Relaxed structures: P4/mbm V3B2(100) on I4/mmm Nd2O2Te(103)

6 cells of V3B2(100) on 3 of Nd2O2Te(103), with [001] along [3-1-1]; the film is strained by +4.4% and +0.2% in the plane and −0.6% along its normal. The learned potential PET-MAD placed the film on the substrate, for up to three pairs of terminations. DFT then relaxed up to 6 Å on each side of the interface, with the rest of the substrate held and the rest of the film rigid, and the same atoms of each slab alone.

The interface (48 B, 42 Nd, 42 O, 21 Te and 72 V atoms), relaxed in r2SCAN+rVV10:
225
Lattice="2.0228 8.8423 0 -12.1368 0 0 0 0 44.8" pbc="T T F"
O -10.112 3.983 6.808
O -6.066 3.983 6.808
O -2.021 3.983 6.808
Nd -10.116 1.726 7.522
Nd -6.07 1.726 7.522
Nd -2.024 1.726 7.522
Nd -8.095 4.866 7.529
Nd -4.05 4.866 7.529
Nd -0.004 4.866 7.529
Te -10.12 7.786 7.505
Te -6.074 7.786 7.505
Te -2.028 7.786 7.505
O -8.091 2.642 8.285
O -4.046 2.642 8.285
O 0 2.642 8.285
O -10.113 1.303 9.796
O -6.067 1.303 9.796
O -2.022 1.303 9.796
Nd -8.093 7.848 10.425
Nd -4.047 7.848 10.425
Nd -0.002 7.848 10.425
Te -10.113 5.015 10.491
Te -6.068 5.015 10.491
Te -2.022 5.015 10.491
Nd -8.091 2.17 10.645
Nd -4.046 2.17 10.645
Nd 0 2.17 10.645
O -10.114 8.751 11.281
O -6.068 8.751 11.281
O -2.023 8.751 11.281
O -8.091 7.379 12.8
O -4.046 7.379 12.8
O 0 7.379 12.8
Te -10.114 2.264 13.535
Te -6.068 2.264 13.535
Te -2.023 2.264 13.535
Nd -8.091 5.143 13.471
Nd -4.046 5.143 13.471
Nd 0 5.143 13.471
Nd -10.114 8.226 13.599
Nd -6.068 8.226 13.599
Nd -2.023 8.226 13.599
O -10.114 5.99 14.271
O -6.068 5.99 14.271
O -2.023 5.99 14.271
O -8.091 4.602 15.742
O -4.046 4.602 15.742
O 0 4.602 15.742
Nd -8.091 2.367 16.414
Nd -4.046 2.367 16.414
Nd 0 2.367 16.414
Nd -10.114 5.45 16.542
Nd -6.068 5.45 16.542
Nd -2.023 5.45 16.542
Te -8.091 8.329 16.478
Te -4.046 8.329 16.478
Te 0 8.329 16.478
O -10.114 3.214 17.213
O -6.068 3.214 17.213
O -2.023 3.214 17.213
O -8.091 1.826 18.684
O -4.046 1.826 18.684
O 0 1.826 18.684
Te -8.091 5.553 19.42
Te -4.046 5.553 19.42
Te 0 5.553 19.42
Nd -10.114 8.432 19.356
Nd -6.068 8.432 19.356
Nd -2.023 8.432 19.356
Nd -10.114 2.673 19.484
Nd -6.068 2.673 19.484
Nd -2.023 2.673 19.484
O -10.114 0.438 20.156
O -6.068 0.438 20.156
O -2.023 0.438 20.156
O -6.029 7.824 21.604
O -10.131 7.895 21.639
O -2.021 7.919 21.668
Te -8.151 2.808 22.22
Nd -5.993 5.592 22.349
Nd -10.173 5.651 22.266
Te -0.064 2.761 22.401
Nd -8.051 8.651 22.397
Nd -4.065 8.782 22.437
Nd -0.003 8.781 22.415
Te -4.03 2.786 22.466
Nd -1.983 5.703 22.468
O -8.087 6.395 22.997
O -3.995 6.536 23.181
O 0 6.611 23.191
O -10.219 5.056 24.521
O -5.984 4.981 24.673
O -1.92 5.147 24.825
Nd -10.108 2.735 24.938
Te -8.107 0.002 25.043
Nd -1.99 2.885 25.149
Nd -8.084 5.822 25.227
Te -4.018 0.197 25.448
Nd -4.148 6.093 25.475
Nd 0.237 6.277 25.548
Te -11.905 0.122 25.563
O -8.2 3.487 25.747
Nd -6.03 2.807 25.843
O -3.802 3.692 26.565
O -10.564 3.711 27.109
V -9.393 0.221 27.587
V -8.641 3.307 27.627
V -3.168 1.8 27.697
V -2.408 4.731 27.723
V -1.743 7.679 27.771
V -8.185 6.25 27.945
B -7.576 1.416 28.049
B -1.275 2.873 28.005
B -6.885 4.451 28.092
B -0.595 5.834 28.094
B -6.288 7.282 28.11
B 0.084 8.796 28.094
V -10.991 2.326 28.416
V -9.704 8.177 28.388
V -5.345 0.752 28.496
V -4.635 3.822 28.508
V -10.369 5.118 28.455
V -3.909 6.729 28.616
B -8.85 1.707 29.192
B -3.146 0.262 29.294
B -2.45 3.199 29.274
B -8.135 4.635 29.316
B -1.764 6.129 29.313
B -7.49 7.678 29.316
V -1.101 1.306 29.547
V -6.783 2.763 29.574
V -0.453 4.242 29.606
V 0.282 7.181 29.577
V -5.444 8.669 29.595
V -6.095 5.721 29.65
V -10.39 0.582 30.351
V -3.982 2.033 30.393
V -9.707 3.489 30.365
V -3.302 4.982 30.407
V -9.015 6.453 30.398
V -2.619 7.924 30.41
B 0.467 2.433 30.731
B 1.161 5.389 30.746
B 1.833 8.343 30.733
B -5.924 0.973 30.763
B -5.246 3.916 30.765
B -4.575 6.878 30.806
V -2.428 0.077 31.421
V -8.168 1.553 31.406
V -1.767 3.019 31.414
V -7.489 4.492 31.434
V -1.075 5.966 31.43
V -6.824 7.458 31.435
B -4.669 0.657 32.039
B -10.404 2.118 32.013
B -3.993 3.593 32.035
B -9.726 5.065 32.025
B -9.052 8.032 32.018
B -3.312 6.545 32.053
V -0.246 1.07 32.406
V -5.979 2.542 32.411
V 0.434 4.01 32.404
V -5.295 5.491 32.427
V 1.109 6.964 32.404
V -4.626 8.442 32.421
V -9.511 0.332 33.223
V -3.105 1.805 33.223
V -8.837 3.279 33.223
V -2.431 4.753 33.223
V -8.162 6.226 33.223
V -1.757 7.7 33.223
B -7.536 1.39 33.612
B -1.131 2.864 33.612
B -6.862 4.338 33.612
B -0.456 5.811 33.612
B -6.188 7.285 33.612
B 0.218 8.759 33.612
V -5.306 0.815 34.217
V -11.037 2.289 34.217
V -4.632 3.763 34.217
V -10.363 5.236 34.217
V -3.957 6.71 34.217
V -9.689 8.184 34.217
B -3.067 0.237 34.885
B -8.798 1.711 34.885
B -2.393 3.185 34.885
B -8.124 4.659 34.885
B -1.719 6.132 34.885
B -7.45 7.606 34.885
V -1.117 1.298 35.261
V -6.848 2.772 35.261
V -0.443 4.246 35.261
V -6.174 5.72 35.261
V 0.231 7.193 35.261
V -5.5 8.667 35.261
V -10.357 0.559 36.025
V -3.951 2.033 36.025
V -9.682 3.506 36.025
V -3.277 4.98 36.025
V -9.008 6.454 36.025
V -2.603 7.928 36.025
B -6.002 0.994 36.381
B 0.404 2.468 36.381
B -5.327 3.942 36.381
B 1.078 5.415 36.381
B -4.653 6.889 36.381
B 1.752 8.363 36.381
V -2.455 0.065 37.166
V -8.186 1.539 37.166
V -1.781 3.013 37.166
V -7.512 4.486 37.166
V -1.106 5.96 37.166
V -6.838 7.434 37.166
B -4.759 0.688 37.539
B -10.49 2.162 37.539
B -4.085 3.636 37.539
B -9.816 5.109 37.539
B -3.41 6.583 37.539
B -9.142 8.057 37.539
V -0.112 1.028 37.915
V -5.843 2.502 37.915
V 0.563 3.975 37.915
V -5.169 5.449 37.915
V 1.237 6.923 37.915
V -4.494 8.397 37.915

The strained slab of P4/mbm V3B2(100) alone (48 B and 72 V atoms), relaxed in r2SCAN+rVV10:
120
Lattice="2.0228 8.8423 0 -12.1368 0 0 0 0 24" pbc="T T F"
V -9.45 0.289 6.893
V -3.045 1.763 6.893
V -8.776 3.236 6.893
V -2.37 4.71 6.893
V -8.102 6.184 6.893
V -1.696 7.658 6.893
B -7.679 1.415 7.26
B -1.274 2.889 7.26
B -7.005 4.363 7.261
B -0.599 5.837 7.26
B -6.331 7.31 7.26
B 0.075 8.784 7.26
V -5.339 0.793 7.655
V -11.07 2.267 7.655
V -4.665 3.741 7.655
V -10.396 5.215 7.655
V -3.99 6.688 7.655
V -9.722 8.162 7.655
B -8.911 1.723 8.45
B -3.179 0.25 8.45
B -2.505 3.197 8.45
B -8.236 4.671 8.45
B -1.831 6.145 8.45
B -7.562 7.618 8.45
V -1.106 1.282 8.78
V -6.838 2.756 8.78
V -0.432 4.23 8.78
V -6.163 5.704 8.78
V 0.242 7.177 8.78
V -5.489 8.651 8.78
V -10.418 0.549 9.563
V -4.012 2.023 9.563
V -9.743 3.497 9.563
V -3.338 4.97 9.563
V -9.069 6.444 9.563
V -2.663 7.918 9.563
B -5.951 0.957 9.935
B 0.455 2.431 9.935
B -5.277 3.905 9.935
B 1.129 5.378 9.935
B -4.602 6.852 9.935
B 1.803 8.326 9.935
V -2.462 0.063 10.589
V -8.194 1.536 10.589
V -1.788 3.01 10.589
V -7.519 4.484 10.589
V -1.114 5.957 10.589
V -6.845 7.431 10.589
B -4.699 0.64 11.206
B -10.431 2.114 11.206
B -4.025 3.587 11.206
B -9.756 5.061 11.206
B -3.351 6.535 11.206
B -9.082 8.008 11.206
V -0.278 1.058 11.591
V -6.01 2.532 11.591
V 0.396 4.005 11.591
V -5.335 5.479 11.591
V 1.07 6.953 11.591
V -4.661 8.427 11.591
V -9.542 0.319 12.397
V -3.137 1.793 12.397
V -8.868 3.266 12.397
V -2.463 4.74 12.397
V -8.194 6.214 12.397
V -1.788 7.687 12.397
B -7.568 1.377 12.787
B -1.162 2.851 12.787
B -6.893 4.325 12.787
B -0.488 5.798 12.787
B -6.219 7.272 12.787
B 0.186 8.746 12.787
V -5.337 0.802 13.392
V -11.069 2.276 13.392
V -4.663 3.75 13.392
V -10.394 5.223 13.392
V -3.989 6.697 13.392
V -9.72 8.171 13.392
B -3.098 0.225 14.059
B -8.83 1.698 14.059
B -2.424 3.172 14.059
B -8.155 4.646 14.059
B -1.75 6.12 14.059
B -7.481 7.593 14.059
V -1.149 1.286 14.436
V -6.88 2.76 14.436
V -0.474 4.233 14.436
V -6.206 5.707 14.436
V 0.2 7.181 14.436
V -5.531 8.654 14.436
V -10.388 0.546 15.199
V -3.983 2.02 15.199
V -9.714 3.494 15.199
V -3.308 4.967 15.199
V -9.04 6.441 15.199
V -2.634 7.915 15.199
B -6.033 0.981 15.555
B 0.373 2.455 15.555
B -5.359 3.929 15.555
B 1.047 5.403 15.555
B -4.685 6.876 15.555
B 1.721 8.35 15.555
V -2.486 0.052 16.341
V -8.217 1.526 16.341
V -1.812 3 16.341
V -7.543 4.474 16.341
V -1.138 5.947 16.341
V -6.869 7.421 16.341
B -4.79 0.675 16.714
B -10.522 2.149 16.714
B -4.116 3.623 16.714
B -9.847 5.097 16.714
B -3.442 6.57 16.714
B -9.173 8.044 16.714
V -0.143 1.015 17.089
V -5.874 2.489 17.089
V 0.531 3.963 17.089
V -5.2 5.436 17.089
V 1.206 6.91 17.089
V -4.526 8.384 17.089

The interface (48 B, 42 Nd, 42 O, 21 Te and 72 V atoms), relaxed in r2SCAN+rVV10:
225
Lattice="2.0228 8.8423 0 -12.1368 0 0 0 0 44.8" pbc="T T F"
O -10.112 3.983 6.735
O -6.066 3.983 6.735
O -2.021 3.983 6.735
Nd -10.116 1.726 7.448
Nd -6.07 1.726 7.448
Nd -2.024 1.726 7.448
Te -10.12 7.786 7.431
Te -6.074 7.786 7.431
Te -2.028 7.786 7.431
Nd -8.095 4.866 7.456
Nd -4.05 4.866 7.456
Nd -0.004 4.866 7.456
O -8.091 2.642 8.211
O -4.046 2.642 8.211
O 0 2.642 8.211
O -10.113 1.303 9.723
O -6.067 1.303 9.723
O -2.022 1.303 9.723
Te -10.113 5.015 10.418
Te -6.068 5.015 10.418
Te -2.022 5.015 10.418
Nd -8.093 7.848 10.351
Nd -4.047 7.848 10.351
Nd -0.002 7.848 10.351
Nd -8.091 2.17 10.571
Nd -4.046 2.17 10.571
Nd 0 2.17 10.571
O -10.114 8.751 11.207
O -6.068 8.751 11.207
O -2.023 8.751 11.207
O -8.091 7.379 12.726
O -4.046 7.379 12.726
O 0 7.379 12.726
Nd -8.091 5.143 13.398
Nd -4.046 5.143 13.398
Nd 0 5.143 13.398
Te -10.114 2.264 13.462
Te -6.068 2.264 13.462
Te -2.023 2.264 13.462
Nd -10.114 8.226 13.526
Nd -6.068 8.226 13.526
Nd -2.023 8.226 13.526
O -10.114 5.99 14.197
O -6.068 5.99 14.197
O -2.023 5.99 14.197
O -8.091 4.602 15.668
O -4.046 4.602 15.668
O 0 4.602 15.668
Nd -8.091 2.367 16.34
Nd -4.046 2.367 16.34
Nd 0 2.367 16.34
Te -8.091 8.329 16.404
Te -4.046 8.329 16.404
Te 0 8.329 16.404
Nd -10.114 5.45 16.468
Nd -6.068 5.45 16.468
Nd -2.023 5.45 16.468
O -10.114 3.214 17.14
O -6.068 3.214 17.14
O -2.023 3.214 17.14
O -8.091 1.826 18.611
O -4.046 1.826 18.611
O 0 1.826 18.611
Te -8.091 5.553 19.347
Te -4.046 5.553 19.347
Te 0 5.553 19.347
Nd -10.114 8.432 19.282
Nd -6.068 8.432 19.282
Nd -2.023 8.432 19.282
Nd -10.114 2.673 19.411
Nd -6.068 2.673 19.411
Nd -2.023 2.673 19.411
O -10.114 0.438 20.082
O -6.068 0.438 20.082
O -2.023 0.438 20.082
O -10.069 7.823 21.552
O -6.088 7.895 21.573
O -2.083 7.882 21.596
Te 0.01 2.799 22.106
Te -8.118 2.85 22.197
Nd -10.05 5.57 22.248
Nd -6.088 5.695 22.294
Nd -2.188 5.663 22.269
Nd 0.021 8.601 22.307
Te -4.173 2.757 22.385
Nd -8.1 8.807 22.36
Nd -4.085 8.795 22.371
O -0.025 6.364 22.924
O -8.026 6.545 23.159
O -4.184 6.573 23.201
O -2.208 5.021 24.5
Nd -1.885 2.697 24.607
O -10.091 4.952 24.565
Te -0.013 0.06 25.074
Te -7.694 0.519 25.204
Nd -0.04 5.821 25.162
Nd -8.339 6.123 25.429
Te -1.679 8.641 25.503
O -6.093 5.161 25.555
Nd -10.177 2.81 25.689
Nd -3.975 6.313 25.694
O -0.179 3.611 25.777
Nd -5.019 2.877 26.019
O -8.259 3.906 26.738
O -2.51 2.547 26.826
V -1.636 0.713 27.468
V -7.504 2.223 27.526
V -0.992 3.624 27.529
V -6.696 4.994 27.489
V -6.243 8.351 27.617
V -0.663 6.961 27.656
B -4.602 4.643 28.197
B -10.393 6.179 28.199
B -11.717 0.223 28.298
B -5.352 1.729 28.295
B -11.017 3.161 28.324
B -3.994 7.58 28.306
V -9.125 4.265 28.509
V -3.31 2.727 28.61
V -8.35 7.152 28.609
V -2.006 8.66 28.633
V -9.711 1.254 28.69
V -2.591 5.683 28.66
V -6.157 3.486 29.337
V 0.21 5.003 29.326
V -5.509 6.43 29.316
V 0.874 7.923 29.335
V -6.888 0.535 29.352
V -0.432 2.018 29.359
B -2.421 0.96 29.704
B -8.152 2.454 29.719
B -1.734 3.883 29.717
B -7.485 5.355 29.677
B -1.081 6.865 29.787
B -6.808 8.303 29.765
V -11.035 0.043 30.379
V -4.649 1.511 30.376
V -10.366 3.011 30.397
V -3.955 4.481 30.358
V -9.689 5.959 30.356
V -3.29 7.413 30.385
B -1.155 0.635 31.004
B -6.891 2.109 31.008
B -0.471 3.585 31.002
B -6.209 5.052 30.988
B 0.205 6.526 31.007
B -5.533 7.981 31.01
V -8.85 1.05 31.418
V -2.445 2.519 31.402
V -8.18 4.002 31.395
V -1.775 5.463 31.408
V -7.507 6.928 31.4
V -1.103 8.423 31.409
V -5.996 0.307 32.173
V 0.408 1.787 32.177
V -5.324 3.26 32.169
V 1.084 4.736 32.169
V -4.653 6.201 32.17
V -10.376 7.68 32.174
B -4.018 1.371 32.565
B -9.745 2.843 32.571
B -3.343 4.313 32.562
B -9.076 5.789 32.561
B -2.669 7.26 32.57
B -8.395 8.732 32.571
V -1.79 0.792 33.206
V -7.521 2.266 33.206
V -1.116 3.74 33.206
V -6.847 5.213 33.206
V -0.442 6.687 33.206
V -6.173 8.161 33.206
B -11.696 0.219 33.812
B -5.291 1.693 33.812
B -11.022 3.166 33.812
B -4.617 4.64 33.812
B -10.348 6.114 33.812
B -3.942 7.588 33.812
V -9.695 1.27 34.214
V -3.29 2.744 34.214
V -9.021 4.218 34.214
V -2.615 5.691 34.214
V -8.347 7.165 34.214
V -1.941 8.639 34.214
V -6.865 0.541 34.988
V -0.459 2.015 34.988
V -6.19 3.489 34.988
V 0.215 4.962 34.988
V -5.516 6.436 34.988
V 0.889 7.91 34.988
B -2.421 0.954 35.448
B -8.152 2.428 35.448
B -1.747 3.902 35.448
B -7.478 5.375 35.448
B -1.072 6.849 35.448
B -6.804 8.323 35.448
V -11.059 0.055 35.968
V -4.653 1.529 35.968
V -10.384 3.003 35.968
V -3.979 4.476 35.968
V -9.71 5.95 35.968
V -3.305 7.424 35.968
B -1.098 0.61 36.665
B -6.829 2.084 36.665
B -0.424 3.558 36.665
B -6.155 5.031 36.665
B 0.25 6.505 36.665
B -5.481 7.979 36.665
V -8.847 1.05 37.087
V -2.442 2.524 37.087
V -8.173 3.998 37.087
V -1.767 5.471 37.087
V -7.498 6.945 37.087
V -1.093 8.419 37.087
V -5.851 0.263 37.741
V -11.582 1.736 37.741
V -5.176 3.21 37.741
V -10.908 4.684 37.741
V -4.502 6.157 37.741
V -10.233 7.631 37.741
B -4.053 1.37 37.971
B -9.784 2.844 37.971
B -3.379 4.318 37.971
B -9.11 5.791 37.971
B -2.705 7.265 37.971
B -8.436 8.739 37.971

The strained slab of P4/mbm V3B2(100) alone (48 B and 72 V atoms), relaxed in r2SCAN+rVV10:
120
Lattice="2.0228 8.8423 0 -12.1368 0 0 0 0 24" pbc="T T F"
V -1.759 0.806 6.825
V -7.49 2.28 6.825
V -1.085 3.754 6.825
V -6.816 5.228 6.825
V -0.411 6.701 6.825
V -6.142 8.175 6.825
B -11.81 0.243 7.485
B -5.404 1.717 7.485
B -11.136 3.191 7.485
B -4.73 4.665 7.485
B -10.461 6.138 7.485
B -4.056 7.612 7.485
V -9.827 1.286 7.788
V -3.422 2.76 7.788
V -9.153 4.234 7.788
V -2.748 5.707 7.788
V -8.479 7.181 7.788
V -2.073 8.655 7.788
V -6.971 0.562 8.524
V -0.565 2.036 8.524
V -6.296 3.51 8.524
V 0.109 4.983 8.523
V -5.622 6.457 8.523
V 0.784 7.931 8.524
B -2.522 0.97 8.919
B -8.254 2.443 8.919
B -1.848 3.917 8.919
B -7.579 5.391 8.919
B -1.174 6.865 8.919
B -6.905 8.338 8.919
V -11.119 0.063 9.566
V -4.713 1.537 9.566
V -10.445 3.01 9.566
V -4.039 4.484 9.566
V -9.771 5.958 9.566
V -3.365 7.432 9.566
B -1.244 0.645 10.207
B -6.975 2.119 10.207
B -0.57 3.593 10.207
B -6.301 5.066 10.207
B 0.104 6.54 10.207
B -5.627 8.014 10.207
V -8.944 1.061 10.595
V -2.538 2.535 10.595
V -8.269 4.009 10.595
V -1.864 5.482 10.595
V -7.595 6.956 10.595
V -1.19 8.43 10.595
V -6.091 0.325 11.363
V 0.314 1.799 11.363
V -5.417 3.273 11.363
V 0.988 4.746 11.363
V -4.743 6.22 11.363
V 1.663 7.694 11.363
B -4.11 1.381 11.761
B -9.841 2.855 11.761
B -3.436 4.329 11.761
B -9.167 5.803 11.761
B -2.761 7.276 11.761
B -8.493 8.75 11.761
V -1.885 0.807 12.4
V -7.616 2.28 12.4
V -1.21 3.754 12.4
V -6.942 5.228 12.4
V -0.536 6.702 12.4
V -6.267 8.175 12.4
B -11.791 0.233 13.006
B -5.385 1.707 13.006
B -11.116 3.181 13.006
B -4.711 4.654 13.006
B -10.442 6.128 13.006
B -4.037 7.602 13.006
V -9.789 1.285 13.409
V -3.384 2.758 13.409
V -9.115 4.232 13.409
V -2.709 5.706 13.409
V -8.441 7.179 13.409
V -2.035 8.653 13.409
V -6.959 0.556 14.183
V -0.553 2.029 14.183
V -6.285 3.503 14.183
V 0.121 4.977 14.183
V -5.61 6.45 14.183
V 0.795 7.924 14.183
B -2.515 0.969 14.643
B -8.246 2.442 14.643
B -1.841 3.916 14.643
B -7.572 5.39 14.643
B -1.167 6.864 14.643
B -6.898 8.337 14.643
V -11.153 0.07 15.162
V -4.747 1.543 15.162
V -10.479 3.017 15.162
V -4.073 4.491 15.162
V -9.804 5.964 15.162
V -3.399 7.438 15.162
B -1.192 0.625 15.859
B -6.924 2.098 15.859
B -0.518 3.572 15.859
B -6.25 5.046 15.859
B 0.156 6.519 15.859
B -5.575 7.993 15.859
V -8.941 1.064 16.282
V -2.536 2.538 16.282
V -8.267 4.012 16.282
V -1.862 5.486 16.282
V -7.593 6.959 16.282
V -1.187 8.433 16.282
V -5.945 0.277 16.936
V -11.676 1.751 16.936
V -5.271 3.224 16.936
V -11.002 4.698 16.936
V -4.596 6.172 16.936
V -10.328 7.645 16.936
B -4.147 1.385 17.166
B -9.879 2.858 17.166
B -3.473 4.332 17.166
B -9.204 5.806 17.166
B -2.799 7.279 17.166
B -8.53 8.753 17.166

The interface (48 B, 42 Nd, 42 O, 21 Te and 72 V atoms), relaxed in r2SCAN+rVV10:
225
Lattice="2.0228 8.8423 0 -12.1368 0 0 0 0 44.8" pbc="T T F"
O -10.112 3.983 6.731
O -6.066 3.983 6.731
O -2.021 3.983 6.731
Nd -10.116 1.726 7.445
Nd -6.07 1.726 7.445
Nd -2.024 1.726 7.445
Te -10.12 7.786 7.428
Te -6.074 7.786 7.428
Te -2.028 7.786 7.428
Nd -8.095 4.866 7.452
Nd -4.05 4.866 7.452
Nd -0.004 4.866 7.452
O -8.091 2.642 8.207
O -4.046 2.642 8.207
O 0 2.642 8.207
O -10.113 1.303 9.719
O -6.067 1.303 9.719
O -2.022 1.303 9.719
Nd -8.093 7.848 10.348
Nd -4.047 7.848 10.348
Nd -0.002 7.848 10.348
Te -10.113 5.015 10.414
Te -6.068 5.015 10.414
Te -2.022 5.015 10.414
Nd -8.091 2.17 10.568
Nd -4.046 2.17 10.568
Nd 0 2.17 10.568
O -10.114 8.751 11.203
O -6.068 8.751 11.203
O -2.023 8.751 11.203
O -8.091 7.379 12.722
O -4.046 7.379 12.722
O 0 7.379 12.722
Nd -8.091 5.143 13.394
Nd -4.046 5.143 13.394
Nd 0 5.143 13.394
Te -10.114 2.264 13.458
Te -6.068 2.264 13.458
Te -2.023 2.264 13.458
Nd -10.114 8.226 13.522
Nd -6.068 8.226 13.522
Nd -2.023 8.226 13.522
O -10.114 5.99 14.194
O -6.068 5.99 14.194
O -2.023 5.99 14.194
O -8.091 4.602 15.665
O -4.046 4.602 15.665
O 0 4.602 15.665
Nd -8.091 2.367 16.336
Nd -4.046 2.367 16.336
Nd 0 2.367 16.336
Te -8.091 8.329 16.401
Te -4.046 8.329 16.401
Te 0 8.329 16.401
Nd -10.114 5.45 16.465
Nd -6.068 5.45 16.465
Nd -2.023 5.45 16.465
O -10.114 3.214 17.136
O -6.068 3.214 17.136
O -2.023 3.214 17.136
O -8.091 1.826 18.607
O -4.046 1.826 18.607
O 0 1.826 18.607
Te -8.091 5.553 19.343
Te -4.046 5.553 19.343
Te 0 5.553 19.343
Nd -10.114 8.432 19.279
Nd -6.068 8.432 19.279
Nd -2.023 8.432 19.279
Nd -10.114 2.673 19.407
Nd -6.068 2.673 19.407
Nd -2.023 2.673 19.407
O -10.114 0.438 20.079
O -6.068 0.438 20.079
O -2.023 0.438 20.079
O -10.112 7.915 21.571
O -6.082 7.882 21.55
O -2.037 7.94 21.573
Nd -10.144 5.671 22.224
Nd -2.027 5.693 22.215
Te -8.134 2.777 22.291
Te -0.033 2.758 22.292
Nd -6.089 5.628 22.26
Nd -4.084 8.784 22.347
Nd -0.005 8.756 22.345
Te -4.076 2.78 22.385
Nd -8.074 8.735 22.366
O -8.101 6.491 23.023
O -4.067 6.556 22.968
O -0.019 6.555 23.03
O -10.169 5.135 24.463
O -2.036 5.16 24.464
O -6.062 4.986 24.588
Nd -10.278 2.9 25.139
Nd -1.842 2.909 25.071
Nd -4.083 6.012 25.231
Nd -8.149 5.912 25.297
Te -6.081 8.803 25.287
Te -0.018 0.07 25.389
Te -3.881 0.216 25.396
Nd -6.102 2.766 25.391
Nd -0.012 6.049 25.376
O -8.182 3.515 25.947
O -0.124 3.899 26.101
O -3.658 3.714 26.315
B -4.465 3.763 27.499
B -9.292 8.064 27.457
B -5.132 0.847 27.56
B -10.528 2.192 27.649
B -10.008 5.24 27.592
B -3.705 6.663 27.678
V -9.45 0.356 27.792
V -8.737 3.423 27.783
V -3.158 1.803 27.855
V -2.508 4.827 27.894
V -1.857 7.721 27.871
V -8.198 6.295 28.097
V 0.493 4.013 28.296
V -0.174 1.058 28.476
V -4.657 8.481 28.5
V -5.951 2.576 28.597
V -5.305 5.553 28.633
V 1.153 6.968 28.574
B -2.201 0.025 28.921
B -1.552 2.957 28.9
B -0.864 5.952 28.903
B -7.942 1.549 28.979
B -7.259 4.465 29.036
B -6.574 7.44 29.02
V -4.387 0.596 29.57
V -3.738 3.567 29.578
V -8.791 8 29.598
V -10.105 2.087 29.657
V -9.467 5.034 29.665
V -3.046 6.496 29.657
B -0.22 2.656 30.093
B 0.433 5.589 30.126
B 1.111 8.56 30.15
B -6.642 1.18 30.19
B -5.963 4.138 30.223
B -5.281 7.104 30.213
V -8.606 0.143 30.643
V -2.182 1.595 30.592
V -7.933 3.077 30.649
V -1.511 4.53 30.589
V -0.843 7.488 30.618
V -7.239 6.03 30.681
V -11.505 0.883 31.37
V -5.084 2.338 31.383
V -10.825 3.815 31.365
V -4.415 5.296 31.403
V -10.157 6.764 31.386
V -3.735 8.244 31.389
B -3.767 0.452 31.785
B -9.502 1.923 31.809
B -3.096 3.396 31.782
B -8.828 4.872 31.818
B -2.411 6.336 31.808
B -8.163 7.829 31.8
V -7.258 1.35 32.416
V -0.858 2.82 32.386
V -6.582 4.293 32.429
V -0.183 5.761 32.397
V -5.91 7.253 32.424
V 0.494 8.717 32.399
B -5.041 0.775 33.044
B -10.772 2.248 33.044
B -4.367 3.722 33.044
B -10.098 5.196 33.044
B -3.692 6.67 33.044
B -9.424 8.143 33.044
V -9.464 0.358 33.431
V -3.058 1.831 33.431
V -8.79 3.305 33.431
V -2.384 4.779 33.431
V -8.116 6.253 33.431
V -1.71 7.726 33.431
V -0.198 1.094 34.216
V -5.929 2.568 34.216
V 0.477 4.042 34.216
V -5.254 5.515 34.216
V 1.151 6.989 34.216
V -4.58 8.463 34.216
B -2.167 0.035 34.608
B -7.898 1.508 34.608
B -1.493 2.982 34.608
B -7.224 4.456 34.608
B -0.819 5.93 34.608
B -6.55 7.403 34.608
V -4.42 0.616 35.237
V -10.151 2.09 35.237
V -3.745 3.563 35.237
V -9.477 5.037 35.237
V -3.071 6.511 35.237
V -8.803 7.985 35.237
B -6.6 1.178 35.91
B -0.195 2.652 35.91
B -5.926 4.125 35.91
B 0.479 5.599 35.91
B -5.252 7.073 35.91
B 1.154 8.547 35.91
V -8.565 0.112 36.275
V -2.159 1.585 36.275
V -7.89 3.059 36.275
V -1.485 4.533 36.275
V -7.216 6.007 36.275
V -0.811 7.48 36.275
V -11.432 0.86 37.004
V -5.027 2.334 37.004
V -10.758 3.807 37.004
V -4.352 5.281 37.004
V -10.084 6.755 37.004
V -3.678 8.229 37.004
B -3.764 0.445 37.31
B -9.496 1.919 37.31
B -3.09 3.393 37.31
B -8.821 4.866 37.31
B -2.416 6.34 37.31
B -8.147 7.814 37.31
V -7.49 1.385 37.979
V -1.085 2.858 37.979
V -6.816 4.332 37.979
V -0.41 5.806 37.979
V -6.141 7.279 37.979
V 0.264 8.753 37.979
